Relaxed structures: amorphous Hf50Sr50 oxide

A learned potential made each cell by melting and quenching, and DFT then relaxed it at 0 K.

A cell of the glass, with its volume free (Hf20O60Sr20), relaxed in r2SCAN+rVV10:
100
Lattice="11.6265 0 0 0 11.6265 0 0 0 11.6265" pbc="T T T"
Sr 5.944 5.568 0.109
Hf 4.974 9.168 0.159
O 7.926 0.913 0.432
Sr 10.037 2.017 0.526
O 8.183 6.915 0.54
O 3.354 10.585 0.728
O 1.683 6.696 0.793
Hf 9.171 5.243 0.874
Hf 0.669 4.816 0.964
O 7.075 9.283 1.126
Hf 3.478 1.023 1.29
Sr 6.437 2.686 1.483
O 5.366 0.435 1.632
Hf 8.993 8.576 1.565
Hf 7.233 11.199 1.732
O 4.067 2.862 1.764
O 4.348 5.738 1.83
O 11.069 8.24 1.818
O 10.628 4.362 1.966
O 7.697 4.622 2.033
O 4.568 8.387 2.082
Sr 0.758 10.492 2.163
O 11 0.989 2.41
O 1.714 4.058 2.418
Hf 2.959 7.256 2.353
O 9.122 10.486 2.35
O 2.329 0.592 2.805
Hf 3.673 4.3 3.124
O 7.863 1.201 3.226
Sr 6.43 6.564 3.275
O 8.711 7.703 3.315
O 2.076 8.718 3.396
Sr 4.007 10.453 3.516
O 6.466 10.514 3.658
Hf 9.813 0.198 3.813
Sr 0.947 2.245 3.868
O 5.51 4.08 4.016
O 2.957 6.144 4.023
Sr 8.368 3.654 4.24
Sr 11.28 8.001 4.289
O 11.161 10.523 4.46
Hf 6.729 0.513 4.809
O 4.748 0.981 4.944
O 10.166 1.906 4.922
O 3.043 3.419 4.879
Sr 7.897 8.911 5.269
O 5.772 7.641 5.351
O 8.496 11.319 5.513
O 7.642 5.579 5.617
Hf 4.9 2.999 5.71
Sr 3.228 8.06 5.702
O 6.918 2.323 5.804
O 10.398 4.504 5.822
O 2.986 10.524 5.99
Sr 1.486 4.804 6.211
O 9.888 7.459 6.324
O 1.109 7.222 6.423
Sr 0.648 11.269 6.65
O 0.743 2.32 6.703
O 6.135 11.063 6.678
Hf 10.471 2.58 6.774
Hf 5.935 6.243 6.807
Hf 4.218 0.142 6.877
Hf 9.159 5.726 6.91
O 5.193 4.446 7.065
O 3.863 2.047 7.291
Hf 8.07 11.62 7.572
O 9.937 0.861 7.744
O 4.418 7.221 7.718
Hf 11.456 7.72 7.832
O 11.178 9.589 7.801
O 9.633 3.889 8.214
O 7.415 6.235 8.152
O 8.134 9.906 8.464
O 0.885 4.697 8.607
O 7.184 1.287 8.671
Sr 5.445 9.328 8.654
O 10.072 6.452 8.756
O 3.921 11.242 8.783
Sr 7.186 3.62 8.858
Sr 2.003 2.364 9.017
O 1.117 0.092 9.148
O 0.813 7.615 9.609
Hf 10.843 4.78 9.665
Sr 3.09 6.817 9.659
Sr 10.565 10.777 9.696
Sr 8.084 7.905 9.899
Sr 5.594 1.037 10.321
O 3.442 9.038 10.286
Hf 2.486 10.836 10.365
O 5.53 7.574 10.657
O 5.967 10.419 10.717
O 5.918 3.446 10.816
O 9.11 4.09 10.922
O 2.958 1.173 10.984
O 0.365 3.558 11.085
O 9.901 8.835 11.157
O 0.811 9.962 11.334
O 10.918 6.026 11.43
Hf 0.1 8.064 11.479

A cell of the glass, with its volume free (Hf20O60Sr20), relaxed in r2SCAN+rVV10:
100
Lattice="11.6366 0 0 0 11.6366 0 0 0 11.6366" pbc="T T T"
Sr 1.678 0.289 0.208
O 9.508 4.002 0.203
Sr 9.204 0.885 0.293
Sr 0.442 4.067 0.32
Hf 9.121 6.157 0.254
O 8.598 9.937 0.266
O 1.799 6.523 0.446
O 2.713 3.124 0.537
O 6.682 0.648 0.591
O 5.335 9.266 0.603
Hf 10.451 9.246 0.962
Sr 4.225 6.685 1.065
Hf 7.252 8.59 1.232
Sr 6.323 3.026 1.356
Hf 5.246 11.257 1.511
O 8.983 7.806 1.786
O 7.919 5.21 1.868
O 10.795 5.61 2.024
O 4.478 1.45 2.164
Hf 0.99 6.725 2.238
O 10.026 11.193 2.249
O 11.175 2.733 2.292
Hf 9.431 3.963 2.308
O 4.702 4.573 2.317
O 0.05 8.522 2.408
O 8.316 2.304 2.523
Hf 3.227 3.328 2.505
O 6.008 7.588 2.478
O 6.987 10.175 2.611
O 1.268 0.185 2.657
O 1.865 4.782 2.721
O 2.795 7.552 2.88
Hf 11.244 1.019 3.212
O 4.509 10.337 3.275
Hf 8.528 11.028 3.691
Sr 2.171 9.927 3.839
Sr 6.435 5.601 3.863
Sr 9.812 7.233 3.899
Hf 5.782 8.81 4.162
O 2.847 2.625 4.408
O 9.254 4.193 4.405
O 0.723 6.612 4.404
O 9.586 0.922 4.486
Sr 4.766 0.954 4.475
O 7.103 0.555 4.629
Sr 0.374 4.211 4.556
Hf 7.968 2.434 4.729
O 6.169 3.251 4.743
O 7.462 7.69 4.678
O 9.326 9.609 4.709
Hf 2.793 6.799 4.785
O 0.191 1.764 5.013
O 4.755 7.303 4.973
O 3.009 0.016 5.801
O 2.358 8.38 5.819
O 6.36 9.732 5.871
Hf 1.894 1.61 5.959
O 3.113 5.48 6.309
Hf 8.211 8.72 6.323
O 9.575 7.233 6.379
O 8.193 2.377 6.689
Sr 0.231 7.565 6.706
Sr 10.19 0.818 6.825
O 0.201 5.077 6.848
Sr 9.42 4.859 6.972
Sr 6.876 0.171 7.134
Sr 5.082 3.705 7.128
O 2.316 2.93 7.343
O 8.886 10.417 7.301
O 0.846 0.692 7.629
Sr 3.922 7.555 7.664
Hf 1.888 4.936 7.926
O 6.852 5.031 8.137
O 7.575 8.061 8.201
Sr 3.144 11.475 8.235
O 10.508 2.811 8.31
O 5.137 1.416 8.374
O 1.722 6.859 8.445
O 3.781 4.659 9.001
Hf 0.546 2.129 9.107
Hf 7.048 6.58 9.334
O 6.007 10.54 9.289
Sr 8.475 3.293 9.46
O 3.048 9.396 9.46
Sr 8.451 9.916 9.548
O 1.343 3.928 9.705
O 7.852 0.937 9.754
O 2.496 1.475 9.831
O 5.217 7.523 9.793
O 8.817 5.735 9.896
Hf 5.906 0.879 10.212
Hf 3.41 3.166 10.267
Hf 4.79 9.418 10.327
Sr 1.11 8.045 10.4
O 5.359 2.775 10.772
O 11.457 1.603 10.857
O 4.324 11.398 11.287
O 7.338 7.172 11.385
O 10.526 7.554 11.38
O 0.08 10.115 11.394

A cell of the glass, with its volume free (Hf20O60Sr20), relaxed in r2SCAN+rVV10:
100
Lattice="11.4614 0 0 0 11.4614 0 0 0 11.4614" pbc="T T T"
Sr 3.485 5.383 0.048
Hf 8.059 9.162 0.039
Sr 10.438 1.932 0.171
Sr 7.839 5.513 0.2
Sr 0.138 6.846 0.375
O 9.986 8.629 0.359
O 1.029 9.355 0.437
O 6.82 10.353 1.216
O 8.363 2.711 1.361
O 1.598 1.472 1.473
O 7.474 7.794 1.484
Sr 2.663 10.768 1.592
O 5.158 4.76 1.66
O 2.023 6.046 1.935
O 10.709 4.719 2.002
Sr 7.985 0.553 2.421
Sr 4.015 2.856 2.385
Sr 10.94 9.49 2.558
Hf 6.305 9.032 2.697
O 4.575 10.1 2.727
Hf 9.249 3.613 2.824
O 7.782 4.999 2.823
O 10.415 1.794 2.863
O 5.146 7.389 2.855
Hf 0.786 5.286 3.216
O 5.685 1.276 3.283
Hf 5.897 5.584 3.271
O 1.704 9.544 3.316
Hf 0.911 1.703 3.359
O 11.318 7.244 3.38
O 8.364 9.406 3.42
O 1.78 3.513 3.512
Sr 8.838 6.97 3.553
Sr 2.988 7.644 3.802
O 2.707 0.668 4.05
O 0.007 11.394 4.243
Hf 4.713 11.375 4.39
O 5.003 4.395 4.646
O 8.975 2.92 4.727
O 6.157 9.744 4.737
O 8.162 0.294 4.826
O 10.438 5.221 4.794
O 6.744 6.557 4.988
Hf 1.71 10.482 5.042
O 1.554 5.898 5.096
Hf 9.976 1.005 5.297
O 0.166 2.345 5.392
Sr 6.647 2.372 5.381
Hf 8.279 9.762 5.435
Hf 11.321 7.034 5.497
O 9.556 8.138 5.646
O 3.64 9.927 5.615
O 0.989 8.713 5.769
O 4.188 7.142 5.894
Sr 2.426 3.655 5.985
O 4.91 0.898 6.119
Hf 10.223 3.835 6.252
Hf 5.557 5.524 6.419
Hf 5.282 8.693 6.38
O 9.861 10.716 6.468
O 1.103 11.081 6.945
O 9.462 1.981 7.052
O 7.173 9.415 7.088
O 6.581 3.939 7.156
O 3.901 4.885 7.434
O 0.393 4.095 7.511
O 9.135 4.792 7.548
O 11.321 7.256 7.507
Hf 11.347 9.414 7.471
O 6.165 7.055 7.693
Sr 2.422 6.774 7.775
Sr 3.509 11.364 7.835
Sr 0.235 1.583 8.231
O 4.423 9.105 8.189
Sr 8.929 7.059 8.272
Sr 8.187 11.205 8.512
Hf 8.04 3.359 8.69
O 2.657 1.94 8.753
Sr 4.868 3.278 8.948
O 9.915 9.513 8.941
O 6.887 1.691 9.058
O 1.026 9.34 9.078
Hf 5.911 8.141 9.38
Hf 11.416 4.611 9.485
O 9.861 3.01 9.564
O 6.94 4.402 9.865
O 1.476 5.915 9.93
O 6.634 9.959 10.042
O 7.639 7.579 10.244
O 10.066 5.762 10.326
O 0.484 0.408 10.383
Sr 2.906 9.086 10.379
O 4.534 7.338 10.48
O 0.886 3.22 10.607
Hf 11.074 10.045 10.601
Hf 2.3 1.71 10.728
O 3.481 11.416 10.744
Sr 5.829 0.589 11.081
O 3.901 2.75 11.311
O 9.296 11.036 11.29

A cell of the glass, with its volume free (Hf20O60Sr20), relaxed in r2SCAN+rVV10:
100
Lattice="11.4034 0 0 0 11.4034 0 0 0 11.4034" pbc="T T T"
Hf 1.019 10.345 0.12
O 4.482 3.082 0.25
O 2.837 6.113 0.298
Hf 3.99 9.608 0.316
Sr 9.385 4.888 0.709
Sr 7.222 7.964 0.941
O 1.927 8.562 0.865
Sr 2.046 4.074 1.082
O 11.02 3.123 1.242
Hf 6.026 3.717 1.238
Sr 8.786 11.358 1.165
O 11.365 0.276 1.347
O 2.558 11.046 1.302
O 7.056 1.873 1.491
O 5.841 5.647 1.781
Sr 4.554 0.871 1.951
Sr 11.362 7.772 2.039
O 4.954 9.335 2.144
Sr 3.787 7.047 2.247
O 8.991 6.867 2.415
O 7.743 9.927 2.637
O 2.387 2.054 2.793
Hf 1.334 0.188 3.045
O 5.205 3.149 3.151
O 2.775 5.02 3.185
O 11.275 5.559 3.162
Sr 10.965 3.036 3.547
O 0.367 9.839 3.502
O 1.865 7.482 3.652
O 8.747 4.125 3.794
Hf 6.262 9.659 3.829
Sr 7.164 1.874 3.965
Hf 3.402 3.316 4.067
Hf 9.424 6.056 4.141
O 2.741 10.712 4.17
O 5.413 0.029 4.254
Sr 6.11 5.259 4.278
Hf 1.348 5.671 4.566
O 6.037 7.744 4.637
O 0.471 1.067 4.705
Hf 1.738 9.007 4.915
O 1.48 3.652 5.038
O 9.554 7.807 5.4
O 3.565 1.921 5.535
O 4.057 4.749 5.528
O 7.512 9.783 5.477
Sr 9.861 10.606 5.531
O 10.875 5.532 5.652
O 7.899 5.896 5.68
Hf 3.923 11.245 5.847
O 8.535 1.338 5.944
O 6.245 2.906 5.989
O 1.56 6.943 6.143
Hf 7.502 7.889 6.109
O 0.273 9.18 6.235
O 3.321 9.295 6.22
Sr 9.045 3.843 6.288
Hf 1.477 2.044 6.369
Hf 11.002 7.287 6.847
Sr 4.024 6.941 7.029
O 2.369 0.402 7.135
Hf 4.58 3.499 7.128
O 5.473 11.185 7.066
Hf 6.856 1.287 7.155
O 11.132 2.626 7.232
O 2.609 3.166 7.712
O 6.439 7.7 7.726
O 10.456 11.287 7.974
O 5.281 4.996 8.132
O 10.012 5.98 8.233
Sr 1.216 10.081 8.219
O 8.046 2.772 8.257
O 9.392 8.64 8.257
O 5.348 2.081 8.425
Hf 9.751 1.727 8.471
O 7.838 0.142 8.564
O 0.559 7.684 8.703
Sr 0.841 4.509 8.781
Sr 7.598 5.282 8.85
O 2.889 6.38 9.058
Sr 6.005 9.687 9.06
Hf 9.284 10.314 9.419
Sr 3.254 1.486 9.662
O 10.385 3.146 9.799
Hf 10.146 7.344 9.772
O 2.541 9.433 10.129
O 1.059 0.35 10.168
O 9.659 0.794 10.406
Sr 6.81 1.718 10.362
Sr 4.744 5.676 10.409
Hf 1.887 7.351 10.43
O 1.569 2.947 10.52
O 8.527 6.692 10.663
O 10.748 9.315 10.723
O 7.895 9.89 10.788
O 5.056 8.144 10.934
O 7.162 4.113 11.044
O 4.869 11.202 10.956
Hf 11.37 1.954 11.095
O 0.071 6.433 11.05

A cell of the glass, with its volume free (Hf20O60Sr20), relaxed in r2SCAN+rVV10:
100
Lattice="11.6392 0 0 0 11.6392 0 0 0 11.6392" pbc="T T T"
Sr 4.211 5.784 0.109
O 5.819 7.72 0.095
O 0.856 2 0.452
Sr 0.147 4.598 0.515
O 9.378 0.191 0.579
O 9.851 2.953 0.773
Sr 1.978 11.496 0.916
O 8.305 8.97 0.969
Sr 5.511 11.513 1.022
O 3.731 1.4 1.133
O 8.775 6.172 1.331
O 2.85 4.184 1.457
Hf 7.153 7.196 1.495
O 7.21 2.026 1.586
Hf 9.859 10.162 1.698
O 5.992 5.413 1.87
Hf 11.09 1.845 2
Sr 5.108 3.066 2.049
O 11.498 11.479 2.306
O 10.974 8.611 2.385
Sr 8.496 4.172 2.513
O 0.773 6.152 2.589
Sr 2.275 8.282 2.679
O 3.503 10.496 2.66
O 0.626 3.241 2.91
O 3.532 6.388 3.097
Hf 2.06 4.754 3.212
O 8.908 10.556 3.35
O 9.745 2.202 3.484
O 6.698 7.273 3.46
Sr 7.827 0.974 3.824
O 5.295 1.244 3.807
Hf 5.263 5.767 3.809
Hf 11.024 7.138 3.793
O 9.949 5.467 4.165
O 6.506 4.028 4.344
Hf 3.887 11.442 4.321
O 3.883 4.104 4.363
Sr 7.314 9.177 4.597
Sr 11.29 10.449 4.627
O 0.894 8.073 4.706
O 9.701 8.151 5.143
O 5.164 10.254 5.126
Sr 10.992 3.465 5.156
O 1.387 4.764 5.164
O 2.138 10.946 5.306
Hf 5.434 2.594 5.375
O 3.295 1.789 5.55
Sr 8.094 5.686 5.696
O 5.339 6.406 5.741
O 11.402 1.009 5.863
O 6.918 1.637 6.17
Hf 2.755 3.889 6.263
Hf 1.604 0.919 6.466
O 8.393 10.597 6.572
Sr 2.09 8.744 6.731
O 7.555 7.863 6.886
Hf 9.369 8.958 6.965
O 4.781 3.644 7.06
O 9.344 3.877 7.064
O 11.222 9.725 7.134
Sr 9.16 1.248 7.228
O 1.422 2.828 7.299
O 2.978 5.551 7.41
Sr 5.94 10.479 7.378
Hf 5.017 5.648 7.493
O 7.013 5.325 7.9
O 4.485 0.512 8.044
O 1.464 11.447 8.105
O 3.803 9.39 8.516
Hf 7.292 7.333 8.813
O 0.986 8.218 8.847
Hf 8.842 4.382 8.936
Sr 0.937 5.607 8.859
O 9.183 8.435 8.91
O 5.18 6.894 9.09
Hf 11.575 10.343 9.051
O 10.296 0.174 9.164
Sr 5.647 2.261 9.235
Hf 3.237 11.286 9.291
O 6.562 9.147 9.424
Sr 0.35 2.196 9.637
O 10.665 4.363 9.639
O 8.137 2.745 9.747
O 8.285 6.063 9.967
O 2.741 1.413 10.061
Hf 4.725 8.694 10.244
O 1.837 4.139 10.422
Sr 8.434 10.358 10.369
O 1.562 10.453 10.392
O 6.932 0.561 10.752
Hf 1.226 8.394 10.755
O 4.319 10.561 10.884
O 10.983 9.458 10.963
O 4.74 3.516 11.06
O 0.434 6.673 11.118
Sr 9.827 7.318 11.202
O 3.08 8.001 11.384
Hf 2.913 2.801 11.489
Hf 8.301 1.764 11.616

A cell of the glass, with its volume free (Hf20O60Sr20), relaxed in r2SCAN+rVV10:
100
Lattice="11.5582 0 0 0 11.5582 0 0 0 11.5582" pbc="T T T"
O 6.974 9.179 0.034
Sr 1.669 5.842 0.072
Sr 10.44 11.522 0.327
Sr 6.451 0.028 0.371
O 0.989 3.563 0.497
O 9.701 4.636 0.538
Hf 10.036 6.683 0.578
O 10.759 8.812 0.619
O 4.041 10.305 0.631
O 3.856 4.638 0.85
Hf 6.994 7.398 0.924
Sr 7.497 3.422 1.087
O 3.044 7.226 1.529
O 10.58 1.862 1.775
Hf 11.104 3.786 1.844
O 11.521 6.088 1.883
O 1.945 0.519 2.023
O 4.761 1.083 2.019
O 6.502 5.503 1.982
O 8.671 7.288 2.063
Hf 4.532 6.005 2.17
O 5.425 7.958 2.177
Sr 1.098 8.445 2.203
O 7.328 1.314 2.34
Sr 2.821 2.84 2.278
Hf 3.534 11.094 2.396
O 9.82 11.151 2.769
O 9.147 3.522 3.117
Hf 9.185 1.491 3.179
O 0.788 3.665 3.437
Sr 9.384 9.044 3.451
O 2.532 9.87 3.67
Hf 5.838 1.287 3.765
O 3.798 5.525 3.931
Sr 8.238 5.563 3.9
Sr 0.491 11.542 3.893
O 4.943 2.985 4.001
O 4.756 11.169 4.251
Sr 1.153 5.822 4.424
O 11.527 8.122 4.356
Sr 5.487 8.568 4.514
O 10.191 1.244 4.961
O 7.543 1.31 4.954
O 7.596 9.95 5.01
O 2.428 1.066 5.252
O 7.438 7.263 5.443
Hf 4.554 4.344 5.53
O 10.403 4.866 5.629
Hf 3.052 10.631 5.631
Sr 0.338 2.886 5.749
O 6.659 4.648 5.68
O 9.998 9.939 5.936
Hf 8.754 11.548 5.932
O 2.69 3.781 6.128
O 1.135 10.276 6.057
Hf 0.029 8.61 6.331
O 3.992 9.018 6.311
Sr 8.482 3.215 6.378
Hf 8.204 8.717 6.544
O 4.663 6.092 6.614
O 0.778 6.714 6.711
O 5.035 2.713 6.935
Hf 3.087 1.914 7.056
Hf 6.599 6.014 7.215
Hf 10.542 5.781 7.343
O 9.858 7.787 7.273
O 3.592 11.51 7.434
O 9.483 1.025 7.508
O 7.789 10.574 7.57
O 8.53 5.435 7.705
O 1.237 1.837 7.815
O 6.901 7.962 7.926
Sr 2.957 7.307 7.954
Sr 5.438 10.032 8.047
Sr 11.553 11.384 8.109
O 0.637 8.928 8.357
O 7.663 2.516 8.526
O 10.969 4.311 8.546
O 5.925 4.856 8.817
Hf 5.683 2.504 8.915
Hf 8.269 0.574 9.128
O 3.627 2.217 9.167
O 6.135 0.508 9.431
Sr 1.395 3.405 9.579
O 3.046 5.372 9.687
Sr 8.508 8.525 9.718
O 4.072 8.997 9.668
O 9.617 10.654 9.687
Sr 8.803 4.299 9.802
Sr 3.095 11.433 10.017
O 10.965 6.978 10.334
Hf 0.318 8.926 10.337
O 0.81 10.892 10.43
Hf 4.762 4.98 10.533
O 5.816 3.243 10.829
O 8.467 1.31 10.975
O 8.207 6.577 11.067
O 1.982 8.289 11.118
O 5.26 6.761 11.323
Hf 3.999 8.424 11.535
